Relaxed surfaces of Zn4TeS3 (P-43m)

Miller indices refer to the conventional cell with roughly a = 5.5 Å. A slab's termination, or an adsorbate's site, needn't be the most stable one. Unless it was free, the lattice is the bulk crystal's, which may come from another functional.

A (110) slab (9 S, 3 Te and 12 Zn atoms), relaxed in r2SCAN+rVV10 with the first 8 atoms held:
24
Lattice="5.5313 0 0 0 7.8225 0 0 0 24.1575" pbc="T T F"
Zn 1.467 3.911 11.041
S 2.766 1.956 11.161
S 2.766 5.867 11.161
Zn 1.467 0 11.28
S 0 0 13.116
Zn 4.064 1.836 13.116
Te 0 3.911 13.116
Zn 4.064 5.986 13.116
S 2.869 2.059 7.164
S 2.869 5.763 7.164
Zn 2.018 0 7.558
Zn 1.668 3.911 7.68
Te 0.012 0 9.139
Zn 4.043 2.084 9.163
S 5.512 3.911 9.212
Zn 4.043 5.738 9.163
S 2.727 1.916 15.041
S 2.727 5.906 15.041
Zn 1.325 0 15.132
Zn 1.475 3.911 15.256
Zn 4.459 2.024 16.518
Zn 4.459 5.798 16.518
S 0.035 3.911 17.069
Te 0.128 0 17.462

A (210) slab (30 S, 10 Te and 40 Zn atoms), relaxed in r2SCAN+rVV10:
80
Lattice="11.0627 0 0 0 12.3684 0 0 0 26.6284" pbc="T T F"
S 10.921 3.458 6.988
S 2.745 9.911 6.979
Te 5.771 7.465 7.822
Te 0.118 7.477 7.879
Zn 1.812 11.565 8.015
Zn 10.135 5.166 8.076
S 8.411 1.149 8.23
S 2.842 1.184 8.262
Zn 1.302 2.842 8.522
Zn 3.974 6.036 8.594
Zn 3.954 9.259 8.69
Zn 6.679 12.358 8.754
Zn 7.606 2.972 9.287
Zn 10.003 9.09 9.39
S 11.056 11.131 9.533
S 2.534 4.898 9.729
S 8.376 5.043 9.659
S 5.332 11.021 9.762
Zn 6.861 6.834 10.109
Zn 3.853 0.541 10.187
Zn 9.611 0.471 10.203
Zn 1.247 6.873 10.163
Te 5.504 2.506 10.721
S 2.756 8.623 10.738
Te 0.023 2.465 10.826
S 8.25 8.641 10.808
Zn 1.488 10.539 11.269
Zn 6.974 10.532 11.429
Zn 3.978 4.462 11.521
Zn 9.63 4.44 11.554
S 5.486 6.21 11.951
S 2.693 0.012 12.127
S 8.258 0.003 12.091
S 11.032 6.231 12.071
Zn 3.989 7.92 12.591
Zn 9.541 7.929 12.672
Zn 6.924 1.816 12.79
Zn 1.368 1.805 12.884
Te 11.02 9.94 13.245
S 2.717 3.705 13.331
S 8.249 3.716 13.297
Te 5.489 9.85 13.383
Zn 6.899 5.616 13.745
Zn 1.393 5.605 13.838
Zn 4.009 11.86 13.957
Zn 9.521 11.87 14.038
S 2.727 7.418 14.537
S 8.224 7.409 14.502
S 5.5 1.19 14.557
S 11.017 1.211 14.677
Zn 4.099 2.981 15.074
Zn 9.509 2.959 15.108
Zn 1.442 9.257 15.199
Zn 7.02 9.251 15.36
Te 5.555 4.956 15.803
S 2.718 11.148 15.82
Te 11.036 4.915 15.907
S 8.288 11.166 15.89
Zn 4.08 6.95 16.425
Zn 9.384 6.88 16.441
Zn 6.779 0.548 16.465
Zn 1.33 0.587 16.519
S 8.065 2.523 16.899
S 10.863 8.769 16.866
S 2.845 2.378 16.97
S 5.525 8.658 17.095
Zn 4.472 10.699 17.239
Zn 2.075 4.449 17.341
Zn 1.148 7.432 17.875
Zn 9.485 10.53 17.938
Zn 9.505 1.385 18.035
Zn 6.833 4.579 18.106
S 8.373 6.237 18.366
S 2.879 6.272 18.398
Zn 4.604 2.255 18.552
Zn 7.343 8.225 18.613
Te 5.649 12.312 18.749
Te 0.24 12.325 18.806
S 5.389 3.963 19.64
S 8.276 9.879 19.65

A (100) slab (9 S, 3 Te and 12 Zn atoms), relaxed in r2SCAN+rVV10 with the first 12 atoms held:
24
Lattice="5.5313 0 0 0 5.5313 0 0 0 30.854" pbc="T T F"
Zn 1.467 1.467 12.661
Zn 4.064 4.064 12.661
S 2.766 0 13.96
S 0 2.766 13.96
Zn 4.064 1.467 15.258
Zn 1.467 4.064 15.258
Te 0 0 16.725
S 2.766 2.766 16.725
Zn 1.467 1.467 18.193
Zn 4.064 4.064 18.193
S 2.766 0 19.491
S 0 2.766 19.491
Zn 4.251 4.251 8.178
S 2.636 0.101 8.334
S 0.101 2.636 8.334
Zn 4.025 1.483 9.68
Zn 1.483 4.025 9.68
S 2.768 2.768 11.204
Te 5.528 5.528 11.161
Zn 4.159 1.376 20.811
Zn 1.376 4.159 20.811
S 2.949 2.949 22.064
Zn 1.485 1.485 22.556
Te 5.311 5.311 22.617

A (100) slab (9 S, 3 Te and 12 Zn atoms), relaxed in r2SCAN+rVV10:
24
Lattice="5.5313 0 0 0 5.5313 0 0 0 30.854" pbc="T T F"
S 2.766 0 6.848
Zn 3.568 1.19 8.477
Zn 1.963 4.341 8.477
Te 0 0 9.705
S 2.766 2.766 9.958
Zn 1.371 1.43 11.337
Zn 4.16 4.101 11.337
S 2.766 0 12.614
S 0 2.766 12.669
Zn 4.041 1.457 13.948
Zn 1.49 4.074 13.948
Te 0 0 15.427
S 2.766 2.766 15.427
Zn 1.457 1.49 16.906
Zn 4.074 4.041 16.906
S 2.766 0 18.185
S 0 2.766 18.24
Zn 4.101 1.371 19.517
Zn 1.43 4.16 19.517
S 2.766 2.766 20.896
Te 0 0 21.149
Zn 1.19 1.963 22.377
Zn 4.341 3.568 22.377
S 0 2.766 24.006

A (110) slab (15 S, 5 Te and 20 Zn atoms), relaxed in r2SCAN+rVV10 with the first 16 atoms held:
40
Lattice="5.5313 0 0 0 7.8225 0 0 0 31.9799" pbc="T T F"
S 0 0 13.116
Zn 4.064 1.836 13.116
Te 0 3.911 13.116
Zn 4.064 5.986 13.116
Zn 1.467 0 14.952
S 2.766 1.956 15.072
S 2.766 5.867 15.072
Zn 1.467 3.911 15.191
Te 0 0 17.027
Zn 4.064 2.075 17.027
S 0 3.911 17.027
Zn 4.064 5.747 17.027
Zn 1.467 3.911 18.864
S 2.766 1.956 18.983
S 2.766 5.867 18.983
Zn 1.467 0 19.102
S 2.883 2.068 7.157
S 2.883 5.754 7.157
Zn 2.05 0 7.538
Zn 1.672 3.911 7.685
Te 0.016 0 9.086
Zn 4.059 2.091 9.156
S 0.002 3.911 9.231
Zn 4.059 5.731 9.156
S 2.78 1.935 11.148
Zn 1.508 3.911 11.065
S 2.78 5.888 11.148
Zn 1.421 0 11.242
Zn 4.085 1.824 20.908
Zn 4.085 5.998 20.908
S 0.038 0 21.01
Te 0.037 3.911 20.976
S 2.774 1.917 22.867
S 2.774 5.905 22.867
Zn 1.388 0 23.013
Zn 1.527 3.911 23.106
Zn 4.51 2.022 24.343
Zn 4.51 5.8 24.343
S 0.076 3.911 24.909
Te 0.162 0 25.323
